Relaxed structures: PbSc on amorphous Al2O3

The learned potential PET-MAD made the oxide and the electrode by melting and quenching. DFT then relaxed the atoms toward forces of 0.1 eV/Å.

A periodic stack of oxide and electrode (Al58O87Pb22Sc22), relaxed in r2SCAN:
189
Lattice="10.5 0 0 0 10.5 0 0 0 27.6821" pbc="T T T"
O 8.784 2.501 0.174
Al 1.46 3.14 0.347
O 0.654 6.837 0.329
O 8.887 5.91 0.424
O 8.659 8.446 0.44
O 3.255 2.716 0.538
O 6.246 6.799 0.508
Al 8.261 10.251 0.483
O 4.184 10.356 0.481
Al 4.553 1.488 0.679
O 0.092 4.137 0.983
Al 4.913 5.828 1.113
O 1.612 9.539 1.063
O 0.912 1.616 1.369
O 3.292 6.399 1.439
Al 7.261 7.897 1.378
O 6.742 9.512 1.525
Al 10.29 5.745 1.651
Al 8.918 2.416 1.946
O 8.37 0.727 2.003
O 5.639 1.568 2.065
O 7.619 3.547 2.489
O 5.591 5.084 2.516
Al 6.698 0.212 2.795
Al 1.82 9.592 2.785
O 0.945 6.306 2.899
O 7.216 7.148 2.99
Al 0.857 1.426 3.15
Al 7.476 5.265 3.093
Al 2.631 6.579 3.053
O 9.223 5.599 3.227
O 10.041 2.623 3.326
Al 6.213 2.735 3.251
O 2.525 0.6 3.434
O 0.221 10.182 3.459
O 2.556 8.244 3.705
O 3.139 5.235 4.07
O 5.867 9.565 4.101
O 6.988 1.405 4.186
Al 4.964 5.037 4.191
O 4.863 3.243 4.276
Al 6.364 7.868 4.343
Al 10.429 6.246 4.37
O 6.828 4.827 4.705
O 5.026 6.77 4.732
O 1.226 2.09 5.027
Al 10.338 3.175 4.993
Al 10.366 9.603 5.096
Al 2.415 0.839 5.212
O 0.233 7.826 5.158
O 0.608 4.809 5.295
Al 2.185 8.308 5.538
Al 2.394 5 5.697
Al 5.13 10.156 5.667
O 4.054 1.103 5.825
Al 7.615 1.395 5.844
O 8.822 2.833 5.839
O 1.509 9.93 5.822
O 7.101 7.896 5.938
O 8.957 10.307 5.894
Al 4.707 2.777 5.981
O 3.985 8.864 6.1
Al 7.538 4.085 6.18
O 2.638 6.709 6.235
Al 4.383 7.164 6.357
O 6.398 2.738 6.505
O 6.574 0.053 6.628
O 3.665 4.098 6.557
Al 7.81 9.283 6.812
O 7.999 5.352 7.181
Al 7.148 6.779 7.522
O 5.36 6.46 7.583
O 8.108 8.193 8.149
Sc 4.506 5.01 8.928
Pb 10.127 5.185 9.927
Sc 8.784 7.847 10.055
Pb 7.001 2.925 10.449
Pb 2.477 3.063 10.409
Pb 1.934 9.884 10.39
Sc 4.644 1.156 10.539
Sc 10.056 2.299 10.684
Pb 2.534 6.424 10.669
Pb 6.525 6.14 10.786
Sc 4.619 8.473 10.959
Pb 7.203 10.128 10.98
Sc 9.997 9.935 12.243
Sc 4.743 4.207 12.313
Sc 8.441 4.565 12.512
Sc 1.219 4.642 12.705
Sc 2.339 1.037 12.895
Pb 9.847 7.137 13.053
Sc 6.507 1.479 13.343
Sc 2.149 7.995 13.434
Sc 6.824 7.466 13.518
Pb 4.537 9.633 13.722
Pb 10.111 2.366 13.784
Pb 8.224 9.885 14.612
Pb 4.026 2.558 14.754
Pb 6.917 4.122 14.91
Pb 2.66 5.496 15.178
Sc 0.474 10.304 15.231
Sc 9.848 5.426 15.515
Sc 1.495 2.827 16.125
Sc 6.035 9.6 16.313
Sc 3.193 0.017 16.526
Sc 8.483 1.861 16.481
Pb 7.226 6.801 16.542
Pb 0.838 7.939 16.998
Sc 4.846 4.578 17.1
Pb 4.088 7.576 17.337
Pb 5.65 1.685 17.647
Pb 8.658 9.464 17.792
Sc 2.034 5.546 18.305
Pb 0.717 0.606 18.384
Pb 10.175 3.638 18.362
Sc 8.95 6.355 18.839
Pb 3.023 2.747 18.95
O 5.929 1.525 20.205
O 2.204 6.103 20.27
O 9.756 7.451 20.412
O 8.164 5.099 20.457
O 5.247 4.484 20.852
O 6.798 7.276 21.039
Al 9.516 4.177 21.142
Al 3.608 5.33 21.118
Al 0.777 6.816 21.067
Al 6.71 0.412 21.294
Al 6.704 5.486 21.303
O 7.91 9.724 21.279
Al 5.593 2.753 21.39
Al 8.443 8.111 21.42
O 0.198 5.32 21.909
O 4.13 6.982 21.976
Al 5.536 8.153 21.977
O 5.199 9.917 21.981
O 6.929 1.782 22.446
O 1.358 7.825 22.389
O 4.42 2.249 22.641
O 9.165 3.305 22.567
O 2.841 4.546 22.574
O 6.52 5.046 22.974
Al 4.351 0.487 23.114
O 9.032 7.667 23.058
Al 1.183 4.871 23.294
Al 2.843 7.191 23.326
Al 2.952 2.873 23.521
O 6.326 7.855 23.525
Al 8.162 2.376 23.582
O 2.693 0.897 23.671
Al 0.143 7.718 23.91
O 1.27 3.27 24.01
Al 5.852 6.199 24.021
O 3.166 8.769 24.237
O 1.398 6.358 24.259
O 0.352 9.504 24.399
Al 7.941 7.777 24.507
O 9.462 1.503 24.618
O 4.187 6.455 24.558
Al 2.006 10.088 24.621
O 5.284 0.545 24.651
O 7.928 9.542 24.934
O 7.071 2.597 25.011
Al 5.361 2.25 25.083
O 3.893 3.219 25.057
Al 0.104 2.782 25.246
Al 9.488 10.339 25.258
O 7.014 6.415 25.374
O 9.551 7.493 25.481
Al 4.155 7.931 25.505
Al 6.394 10.073 25.691
O 9.815 4.198 25.774
O 5.493 8.716 26.14
O 2.058 10.285 26.364
O 0.984 2.124 26.624
Al 3.803 3.729 26.799
O 7.183 0.564 26.944
O 5.358 2.355 26.93
Al 7.258 2.413 26.862
Al 6.572 5.67 26.857
O 3.05 7.739 26.873
O 9.791 10.425 27.029
O 7.341 4.188 27.089
O 2.257 4.64 27.094
O 4.861 5.097 27.184
Al 9.647 7.298 27.206
Al 9.145 4.231 27.357
Al 0.868 0.531 27.579
Al 2.253 6.322 27.573
Al 2.944 9.379 27.598

A periodic stack of oxide and electrode (Al58O87Pb22Sc22), relaxed in r2SCAN:
189
Lattice="10.5 0 0 0 10.5 0 0 0 26.5318" pbc="T T T"
O 2.276 1.855 0.21
O 7.093 2.67 0.151
O 6.74 7.708 0.45
Al 8.205 1.367 0.638
Al 2.036 8.064 0.74
O 2.093 9.875 0.674
Al 0.214 10.064 0.872
O 5.035 3.734 1.031
Al 6.834 4.347 1.042
O 3.985 8.123 1.014
O 0.152 3.308 1.092
Al 1.289 4.783 1.188
O 2.104 6.476 1.531
O 0.351 8.379 1.622
Al 2.326 0.885 1.655
O 10.265 5.492 1.965
O 8.521 0.836 2.216
O 6.419 5.739 2.198
Al 7.062 7.364 2.234
O 0.717 0.634 2.315
Al 4.013 3.404 2.44
O 7.847 3.852 2.403
Al 9.595 3.898 2.372
O 2.512 4.303 2.49
Al 10.311 7.088 2.69
Al 4.311 8.296 2.734
O 3.59 1.632 2.785
O 8.601 7.414 3.125
O 6.027 8.572 3.073
Al 2.495 5.956 3.166
Al 9.823 1.071 3.337
O 9.899 2.831 3.746
O 3.943 6.817 3.686
O 3.514 9.55 3.726
O 4.968 3.989 3.842
Al 6.768 4.638 3.751
O 1.082 6.671 3.965
Al 4.047 0.719 4.267
O 9.712 0.095 4.721
O 5.827 0.542 4.729
O 9.041 5.279 4.691
Al 6.254 9.296 4.736
O 6.613 6.187 4.768
O 7.305 3.275 4.938
Al 8.332 6.911 4.977
O 2.374 3.581 5.096
Al 9.064 3.607 5.126
Al 4.983 6.67 5.21
Al 4.02 3.937 5.407
O 7.692 8.684 5.422
O 4.945 8.409 5.631
Al 3.263 9.062 5.565
Al 0.88 6.846 5.726
Al 6.445 1.981 5.77
O 9.857 7.694 5.756
Al 9.283 9.397 5.846
O 3.248 0.331 5.853
O 4.763 2.485 6.126
O 4.143 5.513 6.186
O 2.271 7.825 6.228
O 10.088 2.885 6.407
Al 1.274 3.607 6.454
O 1.153 5.396 6.719
O 7.507 1.766 7.146
Al 3.63 1.497 7.228
O 9.569 10.285 7.346
Al 9.27 1.562 7.414
O 2.293 2.656 7.575
Sc 2.773 6.128 7.862
Pb 7.719 5.373 8.187
Sc 7.01 2.577 9.189
Sc 9.912 9.856 9.305
Pb 4.635 0.552 9.58
Sc 2.476 3.027 9.586
Pb 4.876 4.926 9.643
Pb 7.713 7.934 9.89
Pb 10.097 2.304 9.956
Pb 1.67 7.848 10.009
Sc 10.221 5.394 10.058
Sc 4.672 7.927 10.742
Sc 2.198 0.031 11.333
Sc 7.117 10.402 11.312
Sc 7.203 5.473 11.401
Sc 9.876 8.058 12.016
Sc 4.795 2.603 12.108
Pb 7.685 2.72 12.429
Sc 1.962 6.059 12.626
Pb 10.001 0.581 12.841
Pb 1.951 3.061 12.751
Pb 4.648 9.917 12.981
Pb 4.843 5.74 13.139
Pb 9.59 5.397 13.193
Pb 1.584 8.849 14.008
Pb 8.126 8.902 14.259
Sc 6.617 0.927 14.62
Sc 2.681 0.96 14.774
Sc 10.296 2.974 14.801
Sc 7.167 4.57 14.788
Sc 5.344 8.01 15.236
Pb 4.654 3.091 15.333
Sc 10.118 6.993 15.648
Pb 2.787 6.526 15.758
Pb 10.218 0.115 16.275
Pb 7.995 2.396 16.814
Pb 1.857 3.807 16.847
Pb 4.67 10.465 16.806
Pb 7.283 6.515 17.154
Sc 2.162 9.129 17.379
Sc 7.476 9.659 17.398
Sc 4.655 5.047 17.611
Sc 9.503 4.629 17.929
Pb 0.998 6.703 18.374
Al 3.359 0.794 19.201
O 7.748 8.886 19.292
O 2.032 10.08 19.254
O 4.647 2.123 19.38
O 7.471 0.986 19.539
O 10.005 3.689 19.707
O 4.634 4.752 19.677
Al 8.781 2.331 19.784
O 9.935 0.963 19.908
O 2.237 2.148 19.942
Al 7.408 7.304 20.088
Al 8.625 10.165 20.14
Al 5.834 1.116 20.172
Al 3.659 3.321 20.237
O 4.615 10.287 20.235
Al 0.739 10.382 20.363
Al 1.037 3.348 20.503
O 5.546 7.417 20.458
O 10.086 9.08 20.705
O 7.216 5.439 20.834
O 2.295 4.554 20.866
Al 5.471 5.694 20.861
Al 4.658 8.795 21.124
O 8.369 2.769 21.565
O 6.111 1.667 21.787
O 7.985 7.683 21.818
O 8.192 10.3 21.838
Al 8.152 4.49 21.998
O 1.153 0.196 22.11
O 4.003 3.156 22.06
O 0.652 2.975 22.236
O 3.221 8.732 22.219
Al 9.28 8.847 22.3
Al 3.2 4.691 22.366
O 4.737 5.623 22.519
Al 7.736 1.338 22.622
O 5.599 9.117 22.614
O 9.562 5.14 22.88
Al 1.731 9.261 22.974
Al 0.448 1.473 23.121
Al 5.099 2.196 23.152
Al 6.974 8.221 23.179
O 0.275 8.318 23.267
Al 0.481 4.285 23.411
O 7.259 4.539 23.569
O 2.056 5.155 23.623
Al 4.17 9.595 23.633
O 4.037 0.893 23.713
O 9.329 1.05 23.699
O 8.322 9.001 24.028
O 6.601 1.347 24.089
Al 5.644 5.295 24.11
O 6.556 6.946 24.361
O 1.419 1.78 24.532
O 2.53 9.706 24.489
O 5.023 3.582 24.56
Al 8.73 4.832 24.642
O 10.126 3.726 24.898
Al 0.066 7.797 24.964
O 5.168 9.19 25.128
Al 9.013 10.393 25.062
Al 2.885 0.919 25.222
O 9.315 6.571 25.184
Al 2.589 5.775 25.264
O 4.332 6.252 25.328
Al 6.029 0.248 25.359
O 1.647 7.279 25.626
Al 7.685 6.906 25.744
O 10.167 9.258 25.839
O 4.701 1.146 26.141
Al 0.669 2.595 26.053
Al 5.37 2.763 26.112
O 1.913 4.463 26.14
O 7.512 5.165 26.114
O 7.569 0.029 26.16
Al 5.05 7.737 26.159
O 9.875 1.113 26.392

A periodic stack of oxide and electrode (Al58O87Pb22Sc22), relaxed in r2SCAN:
189
Lattice="10.5 0 0 0 10.5 0 0 0 27.6107" pbc="T T T"
O 8.493 8.75 0.108
O 6.284 0.537 0.383
O 0.815 1.259 0.38
O 5.897 7.902 0.51
O 8.475 2.381 0.647
Al 6.647 6.345 0.684
Al 6.839 9.353 0.718
Al 9.597 7.565 0.854
Al 2.344 1.884 1.342
Al 10.027 1.965 1.338
O 5.173 5.481 1.412
Al 3.64 6.533 1.357
Al 2.11 9.216 1.569
O 8.149 6.725 1.718
O 0.614 8.119 1.762
Al 7.319 1.38 1.856
O 3.314 3.228 2.036
O 6.236 2.697 2.307
Al 4.975 3.858 2.333
O 3.384 8.125 2.289
O 7.217 10.03 2.334
O 2.414 0.33 2.354
O 2.374 5.684 2.371
O 0.831 2.622 2.5
O 9.125 1.325 2.742
Al 1.198 6.859 3.002
O 10.181 5.987 3.206
Al 8.464 6.467 3.413
Al 2.562 4.059 3.484
Al 10.357 1.864 3.867
O 4.338 4.586 3.885
Al 7.078 9.452 3.984
Al 2.502 0.721 4.123
Al 3.727 8.28 4.126
O 8.251 8.013 4.242
O 5.644 8.435 4.283
O 8.173 5.034 4.448
O 1.772 7.803 4.362
O 2.946 2.4 4.465
Al 10.15 5.002 4.722
O 0.824 0.684 4.812
O 1.499 4.837 4.828
O 3.483 9.933 4.762
O 7.263 0.376 4.945
O 10.012 3.184 4.939
Al 4.427 5.379 5.443
O 4.022 7.056 5.418
O 5.809 2.879 5.648
Al 7.064 4.248 5.645
O 10.006 6.455 5.828
Al 4.033 2.635 5.885
Al 8.831 7.821 5.943
O 6.075 5.7 5.976
Al 5.711 7.658 5.959
Al 1.072 7.759 6.024
O 10.136 8.943 6.122
Al 6.934 1.504 6.197
O 3.501 4.266 6.483
Al 0.498 10.415 6.488
O 8.035 3.021 6.58
Al 3.638 10.016 6.616
Al 9.795 2.811 6.664
Al 1.818 4.89 6.673
O 3.886 1.201 6.774
O 7.308 8.083 6.769
O 1.956 9.332 6.8
O 5.036 9.016 7.029
O 1.824 6.599 7.173
O 10.129 1.219 7.331
O 0.612 3.773 7.35
O 7.078 0.502 7.654
Al 6.576 9.267 8.05
Sc 2.207 7.658 8.971
Sc 8.412 0.862 9.163
Sc 0.749 2.771 9.233
Pb 2.479 0.214 9.675
Pb 9.956 8.821 9.704
Pb 5.165 7.425 10.022
Pb 5.434 3.995 10.137
Pb 8.677 4.009 10.344
Pb 2.296 4.91 10.31
Pb 5.691 0.8 10.71
Sc 7.482 9.075 11.391
Sc 10.225 6.41 11.463
Sc 3.262 2.289 11.73
Sc 0.596 0.207 11.905
Sc 6.905 5.941 11.996
Sc 3.8 9.374 11.973
Pb 0.479 3.421 12.399
Sc 3.647 5.921 12.713
Pb 8.47 1.046 12.788
Pb 5.484 3.559 13.291
Pb 1.544 7.883 13.347
Pb 5.575 8.055 13.937
Pb 8.571 7.36 13.996
Sc 8.429 3.764 14.054
Sc 5.708 0.693 14.194
Pb 2.654 0.553 14.315
Sc 10.293 9.801 14.932
Sc 0.724 2.572 15.25
Pb 2.937 4.894 15.612
Sc 5.952 5.556 15.577
Sc 0.302 6.178 15.589
Sc 3.306 8.342 15.796
Pb 8.057 1.335 16.047
Pb 8.814 4.23 17.107
Pb 5.294 0.017 17.318
Sc 7.919 8.884 17.252
Pb 4.773 3.275 17.491
Pb 0.623 8.473 17.507
Pb 5.359 7.396 17.906
Sc 10.042 0.966 18.118
Pb 1.579 3.484 18.166
Sc 2.571 0.151 18.39
Sc 2.703 6.351 18.51
Sc 6.662 5.095 19.037
O 9.472 1.188 20.089
Al 8.409 9.947 20.091
O 6.824 3.478 20.535
O 2.405 9.971 20.455
O 2.878 6.798 20.593
Al 8.141 2.224 20.686
O 10.059 9.325 20.789
O 4.549 1.492 20.905
O 6.733 6.023 20.94
Al 0.739 0.149 21.001
O 7.211 0.7 20.967
O 5.049 8.952 21.026
Al 3.273 8.521 21.111
O 1.224 2.03 21.183
Al 5.228 3.142 21.194
O 3.532 3.787 21.172
Al 6.325 7.7 21.418
O 7.827 8.593 21.355
Al 5.597 0.137 21.46
Al 2.951 2.083 21.458
O 9.032 3.518 21.658
Al 2.862 5.362 21.68
Al 9.446 8.023 21.777
Al 7.849 4.989 21.944
Al 0.276 3.315 22.004
O 9.172 6.233 22.084
O 1.151 4.939 22.172
O 0.916 10.415 22.798
O 3.044 8.309 22.876
O 5.452 3.116 22.961
O 0.255 7.828 23.021
O 3.897 5.683 23.072
Al 0.117 6.075 23.121
O 5.415 0.268 23.201
O 3.019 1.676 23.178
O 5.965 7.673 23.193
O 7.065 5.092 23.554
O 0.37 2.714 23.652
Al 1.536 8.884 23.737
Al 1.496 1.162 23.94
Al 4.28 7.291 23.907
Al 4.635 1.829 23.966
Al 5.091 4.587 24.043
Al 6.834 6.649 24.404
O 10.465 5.409 24.721
Al 5.571 9.89 24.76
O 4.066 3.37 24.968
O 2.014 10.118 24.989
O 5.277 6.091 25.066
Al 0.319 3.592 25.226
O 1.878 7.489 25.167
O 4.377 8.612 25.21
O 8.336 7.154 25.256
O 7.12 9.547 25.373
O 4.894 0.875 25.483
O 1.429 1.964 25.635
Al 8.624 8.968 25.92
O 10.085 9.899 25.916
O 9.281 3.818 26.1
Al 9.117 5.697 26.057
Al 2.843 3.021 26.152
Al 2.942 8.48 26.231
O 1.712 4.41 26.253
Al 1.482 6.206 26.38
Al 1.051 0.191 26.477
O 6.239 3.009 26.688
Al 5.288 1.625 27.02
Al 7.805 3.514 27.069
O 7.643 5.339 27.181
O 10.329 6.507 27.179
O 2.865 6.913 27.392
O 3.502 2.021 27.473
O 2.22 9.562 27.458

A periodic stack of oxide and electrode (Al58O87Pb22Sc22), relaxed in r2SCAN:
189
Lattice="10.5 0 0 0 10.5 0 0 0 26.6142" pbc="T T T"
O 7.943 3.203 0.119
Al 2.378 4.198 0.079
O 9.063 5.985 0.096
O 8.383 0.524 0.168
O 5.944 6.811 0.523
O 4.622 0.522 0.583
Al 7.746 7.187 0.566
Al 5.158 5.261 0.898
O 3.362 5.357 0.963
O 3.805 8.602 1
Al 2.931 10.271 1.209
O 5.237 2.724 1.289
Al 2.215 7.744 1.27
Al 0.768 2.215 1.393
O 0.761 6.514 1.373
Al 6.933 3.172 1.53
O 1.411 3.827 1.536
O 7.234 8.714 1.494
Al 5.446 8.3 1.762
Al 8.608 0.687 1.885
O 2.261 1.351 1.913
O 1.598 9.267 2.062
Al 5.4 1.043 2.249
O 6.412 4.766 2.189
O 7.149 1.575 2.386
O 9.891 1.874 2.408
O 8.29 6.659 2.369
Al 2.127 5.258 2.512
O 9.375 9.791 2.574
Al 10.041 6.323 2.709
O 2.766 6.924 2.849
Al 8.277 8.463 2.95
O 5.359 9.831 2.85
Al 2.859 2.439 3.23
O 5.574 7.328 3.298
O 3.252 4.171 3.388
Al 0.524 9.218 3.519
O 4.404 1.704 3.613
Al 6.637 5.926 3.648
O 0.612 5.288 3.665
O 9.879 7.758 3.785
Al 10.322 1.601 4.11
O 1.417 2.359 4.267
Al 3.111 7.494 4.476
Al 5.782 9.146 4.484
O 7.531 8.541 4.581
O 0.304 0.021 4.658
O 1.641 8.402 4.799
O 5.629 5.029 4.884
O 8.788 1.403 4.961
Al 3.945 4.603 4.979
O 7.94 5.857 5.003
O 4.245 8.607 5.329
O 5.944 0.249 5.369
Al 4.707 1.676 5.416
Al 1.043 5.383 5.407
O 2.799 5.935 5.367
Al 8.901 7.422 5.417
O 6.269 2.695 5.816
O 3.597 3.126 5.845
O 3.105 0.764 5.891
Al 7.306 1.285 5.918
Al 1.958 2.252 6.037
Al 6.974 4.421 6.061
O 0.006 6.599 6.136
Al 9.708 0.22 6.188
O 0.992 3.91 6.317
O 9.672 8.907 6.348
Al 0.791 8.187 6.357
Al 3.413 9.67 6.592
O 0.325 1.579 6.74
O 8.464 3.647 6.924
O 8.226 0.53 7.253
Al 10.182 3.213 7.311
O 2.038 8.808 7.411
Pb 6.268 6.061 8.47
Pb 4.681 0.488 8.655
Sc 7.984 3.85 8.953
Sc 7.812 0.154 9.195
Sc 4.702 3.405 9.322
Pb 1.964 2.116 9.493
Pb 0.114 4.978 9.504
Sc 2.461 9.047 9.472
Pb 3.698 6.272 10.262
Pb 5.675 8.886 10.529
Pb 9.988 9.062 10.623
Sc 8.156 6.828 10.656
Pb 6.883 2.136 11.229
Sc 10.339 1.546 11.621
Sc 4.088 0.872 11.795
Sc 1.214 6.448 11.819
Pb 9.03 4.428 12.141
Pb 2.454 3.303 12.341
Sc 5.384 4.794 12.303
Pb 1.854 9.426 12.427
Sc 7.546 9.998 12.578
Sc 4.464 8.105 13.162
Pb 7.25 7.172 13.508
Sc 7.178 2.776 14.333
Sc 10.217 8.138 14.325
Sc 0.241 3.639 14.392
Pb 5.042 0.353 14.533
Pb 9.44 0.783 14.602
Pb 2.573 6.075 14.642
Sc 1.921 0.508 14.882
Sc 3.928 3.095 14.959
Sc 5.686 5.705 15.607
Sc 7.4 9.301 15.655
Pb 8.54 5.283 15.755
Pb 1.563 2.645 16.84
Pb 1.602 8.622 16.752
Sc 0.606 5.663 17.125
Pb 4.985 8.196 17.113
Pb 5.853 3.132 17.3
Sc 3.922 0.581 17.548
Pb 3.539 5.278 17.764
Sc 9.831 10.426 17.865
Sc 8.236 7.392 18.147
Pb 6.801 0.114 18.28
O 9.926 6.255 18.837
Al 0.592 7.733 19.316
O 9.636 8.852 19.285
O 3.303 0.915 19.545
O 0.375 0.923 19.574
O 8.423 2.309 19.966
O 7.493 7.652 20.045
Al 1.816 0.066 20.074
O 1.762 8.798 20.229
Al 8.143 9.309 20.306
Al 10.077 2.286 20.383
Al 9.683 5.408 20.438
O 0.276 3.962 20.461
Al 4.075 2.144 20.562
O 5.467 3.289 20.624
O 7.98 4.874 20.725
O 1.081 6.478 20.714
Al 7.248 3.25 20.779
O 3.059 3.545 21.087
Al 1.784 4.803 21.227
Al 4.534 4.631 21.523
O 5.743 5.92 21.482
Al 7.448 6.564 21.462
Al 2.367 7.614 21.504
O 3.286 6.004 21.747
O 2.083 0.343 21.848
O 9.287 6.582 21.82
O 3.951 8.54 21.771
O 8.317 10.048 21.826
O 4.568 1.179 22.078
O 10.006 1.708 22.126
O 7.14 2.318 22.441
Al 4.996 7.236 22.408
Al 3.669 10.176 22.4
Al 8.393 1.043 22.63
O 6.74 7.764 22.743
O 0.945 4.97 22.814
Al 0.892 1.041 22.926
Al 0.153 6.619 22.937
O 1.443 7.891 23.104
Al 5.512 2.23 23.18
O 4.979 3.947 23.223
O 1.433 2.397 23.952
O 3.514 9.687 24.076
Al 0.619 3.964 24.198
O 4.901 6.791 24.171
O 0.843 10.464 24.302
O 8.358 0.839 24.419
Al 5.461 5.128 24.463
O 9.958 6.304 24.505
Al 6.589 7.656 24.516
O 7.126 5.704 24.627
Al 1.856 9.001 24.646
O 9.431 3.59 24.677
O 5.102 1.552 24.811
O 6.027 9.463 25.109
Al 8.681 5.145 25.181
Al 1.616 1.325 25.419
Al 4.518 10.349 25.444
Al 7.726 9.973 25.519
O 1.249 4.905 25.607
O 8.002 8.179 25.594
Al 8.921 2.062 25.755
O 5.091 4.281 25.96
O 1.508 7.835 26.014
O 2.873 2.624 26.116
Al 0.318 6.444 26.123
O 2.506 10.428 26.1
Al 4.639 2.472 26.281
O 0.204 1.858 26.386

A periodic stack of oxide and electrode (Al58O87Pb22Sc22), relaxed in r2SCAN:
189
Lattice="10.5 0 0 0 10.5 0 0 0 26.5665" pbc="T T T"
O 10.241 10.097 0.019
O 7.758 8.33 0.145
Al 10.095 3.24 0.505
O 2.075 5.83 0.602
O 7.126 5.598 0.729
Al 0.428 6.247 0.746
O 1.396 3.094 1.18
O 4.302 4.513 1.206
O 4.479 1.597 1.264
O 9.271 1.81 1.304
O 6.733 3.115 1.41
O 10.031 4.832 1.422
O 2.631 9.443 1.421
O 6.876 0.104 1.521
Al 5.093 10.289 1.576
Al 10.109 0.251 1.67
Al 7.59 1.654 1.848
Al 7.464 8.892 1.844
O 0.429 7.591 1.948
Al 5.059 3.089 2.001
Al 2.99 5.406 2.006
O 5.684 8.518 2.042
O 1.025 0.906 2.398
Al 7.144 5.77 2.502
Al 1.989 8.199 2.474
O 9.14 9.49 2.478
O 7.987 7.319 2.71
O 3.258 7.036 2.76
Al 1.516 2.716 2.921
Al 2.574 0.204 2.96
Al 9.753 4.604 3.174
Al 9.615 7.753 3.228
Al 4.91 7.512 3.274
O 4.331 10.373 3.253
O 2.311 4.494 3.405
O 8.03 4.492 3.366
O 5.649 5.924 3.402
O 7.607 1.737 3.565
O 5.444 3.266 3.702
O 2.709 1.779 3.843
O 0.014 3.153 3.816
O 10.216 6.087 3.869
O 1.721 9.326 3.856
Al 7.259 3.292 4.463
O 4.933 8.351 4.847
Al 4.943 4.494 4.874
Al 4.966 10.141 4.916
O 9.784 0.459 4.997
Al 8.014 0.835 5.041
O 9.956 8.196 4.959
Al 0.448 9.621 5.098
Al 2.446 4.951 5.209
O 6.569 0.018 5.365
Al 10.199 2.214 5.358
O 3.952 5.916 5.373
Al 2.843 1.949 5.615
Al 10.148 6.485 5.613
O 8.473 2.512 5.671
O 3.522 3.574 5.666
O 6.444 4.293 5.742
O 3.646 0.324 6.042
O 1.212 2.186 6.134
O 1.27 5.898 6.126
O 8.785 5.728 6.238
Al 4.691 7.269 6.225
O 1.159 9.667 6.679
Al 7.286 5.307 6.92
O 6.179 6.793 7.042
O 3.388 8.014 7.127
Al 2.836 9.703 7.303
Sc 1.922 6.713 8.007
Sc 10.392 9.633 8.32
Sc 7.025 7.703 8.699
Pb 7.543 0.005 9.172
Pb 5.157 2.126 9.4
Pb 10.049 2.044 9.484
Pb 9.761 6.95 9.529
Pb 2.244 4.158 9.576
Pb 7.508 4.35 9.558
Pb 2.217 9.675 10.061
Pb 4.609 6.873 10.172
Sc 5.209 9.764 10.87
Sc 2.863 1.856 11.349
Sc 1.778 6.801 11.267
Sc 9.674 9.554 11.321
Sc 5.006 4.273 11.585
Sc 9.956 4.391 11.569
Sc 7.516 1.842 11.825
Sc 7.325 6.692 11.88
Pb 0.126 1.485 12.772
Pb 2.074 4.184 13.235
Pb 7.199 9.409 13.237
Sc 2.187 9.471 13.243
Pb 4.225 6.887 13.261
Pb 10.123 7.304 13.278
Pb 4.649 0.79 13.588
Pb 7.471 4.16 13.724
Sc 4.636 3.683 14.721
Sc 9.78 9.943 14.855
Sc 9.907 3.257 15.169
Sc 1.624 6.387 15.24
Sc 7.03 1.328 15.339
Sc 8.084 6.592 15.412
Pb 1.936 1.439 15.532
Sc 4.817 8.737 15.527
Pb 1.887 9.088 16.444
Pb 4.506 5.832 16.773
Pb 7.342 9.114 17.003
Pb 9.362 1.123 17.385
Pb 5.552 2.742 17.437
Sc 2.182 3.707 17.358
Pb 10.19 5.424 17.406
Sc 9.921 8.413 18.031
Sc 2.65 7.242 18.586
O 2.721 3.404 19.332
Al 4.267 4.303 19.252
O 3.922 8.376 19.688
Al 9.024 4.323 19.931
O 7.425 4.986 19.889
O 9.587 8.221 20.118
O 6.905 10.06 20.179
Al 5.417 9.052 20.292
O 8.372 2.509 20.354
O 1.74 7.229 20.407
O 0.135 3.5 20.471
O 6.468 7.595 20.474
Al 7.953 8.629 20.587
O 4.565 5.222 20.726
Al 6.252 5.839 20.738
O 0.892 1.204 20.82
Al 1.847 2.881 20.768
Al 7.33 1.175 20.885
Al 0.125 7.136 21.113
Al 9.835 1.935 21.226
O 9.766 5.612 21.241
Al 3.124 8.156 21.313
O 8.809 0.502 21.807
O 5.955 1.533 21.831
O 4.642 9.479 21.809
O 2.971 1.814 21.87
O 2.015 4.352 22.001
Al 1.796 0.513 22.126
O 2.006 9.276 22.073
Al 0.228 4.438 22.214
O 7.987 8.491 22.383
Al 4.521 2.044 22.611
Al 3.521 5.144 22.561
O 6.517 5.802 22.551
O 3.553 6.98 22.561
O 10.229 2.784 22.766
O 4.741 3.76 22.915
O 0.326 7.365 22.947
Al 6.895 7.389 23.236
Al 8.626 10.006 23.262
Al 5.358 9.954 23.355
Al 6.317 4.301 23.502
O 7.649 3.151 23.598
Al 1.155 8.847 23.617
O 0.957 0.184 23.677
O 6.998 10.444 23.846
O 10.06 4.943 23.882
O 5.49 8.236 23.93
O 4.513 0.91 24.032
Al 9.701 6.614 24.22
Al 9.439 3.251 24.289
O 9.677 9.015 24.339
Al 7.367 1.572 24.415
O 3.429 5.503 24.418
Al 3.94 7.259 24.411
O 9.082 1.169 24.567
O 7.871 6.801 24.604
O 2.55 8.542 24.874
Al 0.247 0.773 25.197
O 5.979 4.585 25.223
O 0.446 2.626 25.504
O 6.394 2.05 25.746
O 3.656 3.022 25.697
Al 4.716 1.475 25.857
Al 4.269 4.891 25.867
O 10.203 7.056 25.918
O 2.023 0.743 25.977
O 8.748 3.66 25.95
O 4.934 6.779 25.953
Al 9.362 8.654 26.034
Al 6.736 6.887 26.119
Al 2.888 9.72 26.235
Al 2.105 2.486 26.256
Al 7.077 3.894 26.431
O 4.586 10.173 26.357
